Relaxed structures from a DFT study of CH3CH2C(O)CHCCC adsorbed on Ir(211)

They can include metastable forms and reference structures, such as a clean host or a free molecule. Learned potentials proposed many of the starting structures, and made any amorphous part.

A slab (C7H6Ir72O), relaxed in rev-vdW-DF2 with the first 36 atoms held:
86
Lattice="10.5678 0 0 -2.1136 10.3543 0 0 0 27.5" pbc="T T F"
Ir 9.511 0.863 6
Ir 7.397 2.589 6
Ir 5.284 4.314 6
Ir 3.17 6.04 6
Ir 1.057 7.766 6
Ir -1.057 9.492 6
Ir 3.523 0 6.788
Ir 1.409 1.726 6.788
Ir -0.705 3.451 6.788
Ir 7.75 5.177 6.788
Ir 5.636 6.903 6.788
Ir 3.523 8.629 6.788
Ir 5.988 0.863 7.575
Ir 3.875 2.589 7.575
Ir 1.761 4.314 7.575
Ir -0.352 6.04 7.575
Ir 8.102 7.766 7.575
Ir 5.988 9.492 7.575
Ir 0 0 8.363
Ir 8.454 1.726 8.363
Ir 6.341 3.451 8.363
Ir 4.227 5.177 8.363
Ir 2.114 6.903 8.363
Ir 0 8.629 8.363
Ir 2.466 0.863 9.151
Ir 0.352 2.589 9.151
Ir 8.806 4.314 9.151
Ir 6.693 6.04 9.151
Ir 4.579 7.766 9.151
Ir 2.466 9.492 9.151
Ir 7.045 0 9.938
Ir 4.932 1.726 9.938
Ir 2.818 3.451 9.938
Ir 0.705 5.177 9.938
Ir -1.409 6.903 9.938
Ir 7.045 8.629 9.938
Ir 9.505 0.853 10.704
Ir 7.391 2.564 10.716
Ir 5.282 4.285 10.681
Ir 3.165 6.022 10.702
Ir 1.034 7.75 10.692
Ir -1.083 9.476 10.716
Ir 1.394 1.709 11.46
Ir 9.852 3.431 11.457
Ir 7.733 5.152 11.456
Ir 5.618 6.882 11.47
Ir 3.503 8.598 11.479
Ir 1.383 10.332 11.463
Ir 1.755 4.311 12.244
Ir 5.997 0.874 12.259
Ir 3.873 2.616 12.266
Ir -0.363 6.063 12.27
Ir 8.124 7.765 12.299
Ir 5.997 9.496 12.254
Ir 6.341 3.45 13.122
Ir 4.295 5.149 13.131
Ir 2.082 6.931 13.135
Ir 0.007 8.631 13.104
Ir 8.465 1.732 13.151
Ir -2.108 10.352 13.156
Ir 2.454 0.855 13.782
Ir 0.348 2.544 13.782
Ir 8.789 4.3 13.76
Ir 6.743 6.032 13.796
Ir 2.441 9.538 13.795
Ir 4.554 7.749 13.947
Ir 4.867 1.677 14.506
Ir 6.963 8.578 14.498
Ir 4.86 10.294 14.501
Ir 2.822 3.433 14.587
Ir 0.599 5.099 14.555
C 3.397 6.228 14.591
Ir 9.145 6.861 14.576
C 2.627 5.341 15.447
C 1.481 5.777 16.168
O -1.091 7.211 16.544
C 1.14 6.586 17.224
C -0.112 7.222 17.384
H 1.901 6.788 17.98
H -0.655 9.073 18.233
C -0.414 8.062 18.606
H -1.362 7.675 19.018
H 1.582 8.591 19.32
C 0.654 8.132 19.691
H 0.897 7.137 20.091
H 0.294 8.748 20.526

A slab (C7H6Ir72O), relaxed in rev-vdW-DF2 with the first 36 atoms held:
86
Lattice="10.5678 0 0 -2.1136 10.3543 0 0 0 27.5" pbc="T T F"
Ir 9.511 0.863 6
Ir 7.397 2.589 6
Ir 5.284 4.314 6
Ir 3.17 6.04 6
Ir 1.057 7.766 6
Ir -1.057 9.492 6
Ir 3.523 0 6.788
Ir 1.409 1.726 6.788
Ir -0.705 3.451 6.788
Ir 7.75 5.177 6.788
Ir 5.636 6.903 6.788
Ir 3.523 8.629 6.788
Ir 5.988 0.863 7.575
Ir 3.875 2.589 7.575
Ir 1.761 4.314 7.575
Ir -0.352 6.04 7.575
Ir 8.102 7.766 7.575
Ir 5.988 9.492 7.575
Ir 0 0 8.363
Ir 8.454 1.726 8.363
Ir 6.341 3.451 8.363
Ir 4.227 5.177 8.363
Ir 2.114 6.903 8.363
Ir 0 8.629 8.363
Ir 2.466 0.863 9.151
Ir 0.352 2.589 9.151
Ir 8.806 4.314 9.151
Ir 6.693 6.04 9.151
Ir 4.579 7.766 9.151
Ir 2.466 9.492 9.151
Ir 7.045 0 9.938
Ir 4.932 1.726 9.938
Ir 2.818 3.451 9.938
Ir 0.705 5.177 9.938
Ir -1.409 6.903 9.938
Ir 7.045 8.629 9.938
Ir 9.502 0.834 10.716
Ir 7.386 2.563 10.691
Ir 5.267 4.305 10.702
Ir 3.141 6.032 10.68
Ir 1.034 7.755 10.716
Ir -1.065 9.484 10.703
Ir 1.396 1.707 11.46
Ir 9.847 3.421 11.463
Ir 7.723 5.152 11.479
Ir 5.62 6.88 11.47
Ir 3.501 8.607 11.455
Ir 1.392 10.339 11.457
Ir 3.873 2.58 12.246
Ir 6.012 0.857 12.27
Ir 1.789 4.318 12.266
Ir -0.343 6.051 12.259
Ir 8.105 7.774 12.254
Ir 5.985 9.512 12.297
Ir 8.456 1.733 13.101
Ir 6.375 3.425 13.134
Ir 4.184 5.237 13.129
Ir 2.112 6.904 13.122
Ir 10.566 0.005 13.157
Ir 0.005 8.64 13.152
Ir 2.424 0.85 13.784
Ir 0.348 2.575 13.782
Ir 8.857 4.299 13.796
Ir 4.562 7.812 13.795
Ir 2.458 9.473 13.761
Ir 6.682 6.012 13.947
Ir 0.67 5.104 14.507
Ir 9.114 6.82 14.501
Ir 7.013 8.537 14.497
Ir 4.879 1.608 14.561
Ir 2.799 3.452 14.589
C 5.421 4.577 14.588
Ir 4.895 10.329 14.573
C 4.707 3.645 15.446
C 5.386 2.621 16.163
O 7.372 0.428 16.511
H 9.95 1.221 17.032
C 6.304 2.493 17.176
C 7.231 1.432 17.306
H 9.563 2.922 17.376
C 9.624 1.916 17.819
H 6.383 3.3 17.91
C 8.266 1.482 18.4
H -0.177 1.932 18.607
H 8.355 0.474 18.834
H 7.944 2.172 19.192

A slab (C7H6Ir72O), relaxed in rev-vdW-DF2 with the first 36 atoms held:
86
Lattice="10.5678 0 0 -2.1136 10.3543 0 0 0 27.5" pbc="T T F"
Ir 9.511 0.863 6
Ir 7.397 2.589 6
Ir 5.284 4.314 6
Ir 3.17 6.04 6
Ir 1.057 7.766 6
Ir -1.057 9.492 6
Ir 3.523 0 6.788
Ir 1.409 1.726 6.788
Ir -0.705 3.451 6.788
Ir 7.75 5.177 6.788
Ir 5.636 6.903 6.788
Ir 3.523 8.629 6.788
Ir 5.988 0.863 7.575
Ir 3.875 2.589 7.575
Ir 1.761 4.314 7.575
Ir -0.352 6.04 7.575
Ir 8.102 7.766 7.575
Ir 5.988 9.492 7.575
Ir 0 0 8.363
Ir 8.454 1.726 8.363
Ir 6.341 3.451 8.363
Ir 4.227 5.177 8.363
Ir 2.114 6.903 8.363
Ir 0 8.629 8.363
Ir 2.466 0.863 9.151
Ir 0.352 2.589 9.151
Ir 8.806 4.314 9.151
Ir 6.693 6.04 9.151
Ir 4.579 7.766 9.151
Ir 2.466 9.492 9.151
Ir 7.045 0 9.938
Ir 4.932 1.726 9.938
Ir 2.818 3.451 9.938
Ir 0.705 5.177 9.938
Ir -1.409 6.903 9.938
Ir 7.045 8.629 9.938
Ir 9.505 0.854 10.703
Ir 7.391 2.564 10.716
Ir 5.282 4.285 10.681
Ir 3.164 6.021 10.702
Ir 1.034 7.749 10.691
Ir -1.083 9.477 10.716
Ir 1.394 1.709 11.46
Ir 9.852 3.431 11.457
Ir 7.733 5.152 11.455
Ir 5.617 6.882 11.47
Ir 3.503 8.597 11.479
Ir 1.382 10.332 11.463
Ir 1.754 4.31 12.246
Ir 5.997 0.874 12.259
Ir 3.873 2.616 12.266
Ir -0.363 6.062 12.27
Ir 8.123 7.766 12.297
Ir 5.996 9.496 12.254
Ir 6.342 3.45 13.122
Ir 4.294 5.147 13.129
Ir 2.081 6.931 13.134
Ir 0.006 8.631 13.102
Ir 8.465 1.732 13.151
Ir -2.108 10.353 13.157
Ir 2.454 0.855 13.782
Ir 0.348 2.544 13.783
Ir 8.79 4.302 13.761
Ir 6.742 6.032 13.795
Ir 2.44 9.538 13.796
Ir 4.554 7.749 13.947
Ir 4.866 1.677 14.507
Ir 6.962 8.578 14.497
Ir 4.859 10.294 14.501
Ir 2.822 3.433 14.589
Ir 0.6 5.102 14.56
C 3.4 6.227 14.589
Ir 9.141 6.861 14.572
C 2.629 5.341 15.447
C 1.489 5.798 16.164
O -1.064 7.289 16.517
H -0.941 9.94 17.103
C 1.175 6.664 17.182
C -0.055 7.35 17.316
H 0.812 9.981 17.399
H 1.947 6.902 17.919
C -0.165 9.785 17.866
C -0.233 8.353 18.427
H 1.796 0.164 18.67
H -1.22 8.182 18.886
H 0.535 8.199 19.198

A slab (C7H6Ir72O), relaxed in rev-vdW-DF2 with the first 36 atoms held:
86
Lattice="10.5678 0 0 -2.1136 10.3543 0 0 0 27.5" pbc="T T F"
Ir 9.511 0.863 6
Ir 7.397 2.589 6
Ir 5.284 4.314 6
Ir 3.17 6.04 6
Ir 1.057 7.766 6
Ir -1.057 9.492 6
Ir 3.523 0 6.788
Ir 1.409 1.726 6.788
Ir -0.705 3.451 6.788
Ir 7.75 5.177 6.788
Ir 5.636 6.903 6.788
Ir 3.523 8.629 6.788
Ir 5.988 0.863 7.575
Ir 3.875 2.589 7.575
Ir 1.761 4.314 7.575
Ir -0.352 6.04 7.575
Ir 8.102 7.766 7.575
Ir 5.988 9.492 7.575
Ir 0 0 8.363
Ir 8.454 1.726 8.363
Ir 6.341 3.451 8.363
Ir 4.227 5.177 8.363
Ir 2.114 6.903 8.363
Ir 0 8.629 8.363
Ir 2.466 0.863 9.151
Ir 0.352 2.589 9.151
Ir 8.806 4.314 9.151
Ir 6.693 6.04 9.151
Ir 4.579 7.766 9.151
Ir 2.466 9.492 9.151
Ir 7.045 0 9.938
Ir 4.932 1.726 9.938
Ir 2.818 3.451 9.938
Ir 0.705 5.177 9.938
Ir -1.409 6.903 9.938
Ir 7.045 8.629 9.938
Ir 9.509 0.833 10.68
Ir 7.392 2.57 10.702
Ir 5.261 4.298 10.691
Ir 3.144 6.025 10.716
Ir 1.051 7.757 10.703
Ir -1.063 9.467 10.716
Ir 1.392 1.7 11.455
Ir 9.845 3.431 11.47
Ir 7.73 5.146 11.479
Ir 5.609 6.88 11.463
Ir 3.507 8.612 11.46
Ir 1.398 10.334 11.457
Ir 5.981 0.859 12.246
Ir 3.864 2.611 12.27
Ir 1.783 4.315 12.297
Ir -0.344 6.045 12.254
Ir 8.111 7.777 12.259
Ir 5.987 9.519 12.266
Ir 0.001 -0.001 13.122
Ir 8.522 1.696 13.129
Ir 6.308 3.48 13.134
Ir 4.234 5.18 13.101
Ir 2.119 6.902 13.157
Ir 0.011 8.636 13.151
Ir 2.449 0.851 13.761
Ir 0.401 2.581 13.795
Ir 6.667 6.087 13.796
Ir 4.567 7.759 13.782
Ir 2.462 9.447 13.783
Ir 8.781 4.298 13.947
Ir 0.622 5.127 14.497
Ir 9.086 6.842 14.501
Ir 6.98 8.58 14.507
Ir 4.827 1.651 14.561
C 7.628 2.775 14.588
Ir 2.801 3.411 14.573
Ir 4.936 10.336 14.589
C 6.857 1.89 15.446
C 5.717 2.349 16.163
O 3.168 3.853 16.513
H 3.446 6.539 17.052
C 5.405 3.219 17.179
C 4.179 3.912 17.31
H 5.185 6.495 17.427
C 4.179 6.35 17.849
H 6.177 3.455 17.918
C 4.014 4.926 18.412
H 4.029 7.093 18.645
H 3.003 4.811 18.834
H 4.745 4.736 19.21

A slab (C7H6Ir72O), relaxed in rev-vdW-DF2 with the first 36 atoms held:
86
Lattice="10.5678 0 0 -2.1136 10.3543 0 0 0 27.5" pbc="T T F"
Ir 9.511 0.863 6
Ir 7.397 2.589 6
Ir 5.284 4.314 6
Ir 3.17 6.04 6
Ir 1.057 7.766 6
Ir -1.057 9.492 6
Ir 3.523 0 6.788
Ir 1.409 1.726 6.788
Ir -0.705 3.451 6.788
Ir 7.75 5.177 6.788
Ir 5.636 6.903 6.788
Ir 3.523 8.629 6.788
Ir 5.988 0.863 7.575
Ir 3.875 2.589 7.575
Ir 1.761 4.314 7.575
Ir -0.352 6.04 7.575
Ir 8.102 7.766 7.575
Ir 5.988 9.492 7.575
Ir 0 0 8.363
Ir 8.454 1.726 8.363
Ir 6.341 3.451 8.363
Ir 4.227 5.177 8.363
Ir 2.114 6.903 8.363
Ir 0 8.629 8.363
Ir 2.466 0.863 9.151
Ir 0.352 2.589 9.151
Ir 8.806 4.314 9.151
Ir 6.693 6.04 9.151
Ir 4.579 7.766 9.151
Ir 2.466 9.492 9.151
Ir 7.045 0 9.938
Ir 4.932 1.726 9.938
Ir 2.818 3.451 9.938
Ir 0.705 5.177 9.938
Ir -1.409 6.903 9.938
Ir 7.045 8.629 9.938
Ir 9.506 0.853 10.7
Ir 7.375 2.572 10.718
Ir 5.267 4.298 10.717
Ir 3.157 6.026 10.728
Ir 1.04 7.751 10.719
Ir -1.073 9.476 10.708
Ir 7.734 5.153 11.444
Ir 1.393 10.338 11.445
Ir 1.389 1.704 11.456
Ir 9.842 3.424 11.462
Ir 5.608 6.879 11.46
Ir 3.507 8.601 11.462
Ir 1.756 4.307 12.245
Ir 8.103 7.775 12.248
Ir 6.006 0.86 12.283
Ir 3.869 2.607 12.271
Ir -0.334 6.03 12.268
Ir 5.99 9.521 12.262
Ir 10.562 0.006 13.149
Ir 8.445 1.725 13.144
Ir 6.315 3.457 13.132
Ir 0.009 8.608 13.125
Ir 2.115 6.916 13.203
Ir 4.241 5.207 13.279
Ir 2.424 0.793 13.761
Ir 0.31 2.534 13.766
Ir 8.744 4.277 13.764
Ir 6.727 6.01 13.777
Ir 4.673 7.834 13.821
Ir 2.416 9.532 13.77
Ir 4.83 1.678 14.5
Ir 9.108 6.823 14.498
Ir 7.104 8.558 14.498
Ir 2.783 3.312 14.577
Ir 0.568 5.105 14.569
Ir 4.897 10.34 14.559
C 3.164 6.12 14.921
C 2.349 5.038 15.36
C 3.769 7.283 15.492
O 4.688 9.963 16.541
C 3.62 7.803 16.767
C 4.094 9.05 17.231
H 3.071 7.198 17.496
H 4.926 0.956 18.094
H 1.711 9.931 18.323
C 4.734 0.063 18.706
C 3.823 9.459 18.656
H 4.719 9.964 19.046
H 3.632 8.568 19.271
H 4.544 0.386 19.739
